Relaxed crystal structures

Sc3Si5 (P-62m), relaxed in PBEsol:
{"group": "P-62m", "cell": {"a": 6.272, "c": 3.827}, "sites": [["Sc", "3f", 0.3596, 0, 0], ["Si", "2d", "1/3", "2/3", 0.5], ["Si", "3g", 0.7503, 0, 0.5]]}

ScPdSi (Pnma), relaxed in r2SCAN:
{"group": "Pnma", "cell": {"a": 6.574, "b": 4.071, "c": 7.411}, "sites": [["Sc", "4c", 0.0085, 0.25, 0.6941], ["Pd", "4c", 0.1711, 0.25, 0.073], ["Si", "4c", 0.783, 0.25, 0.107]]}
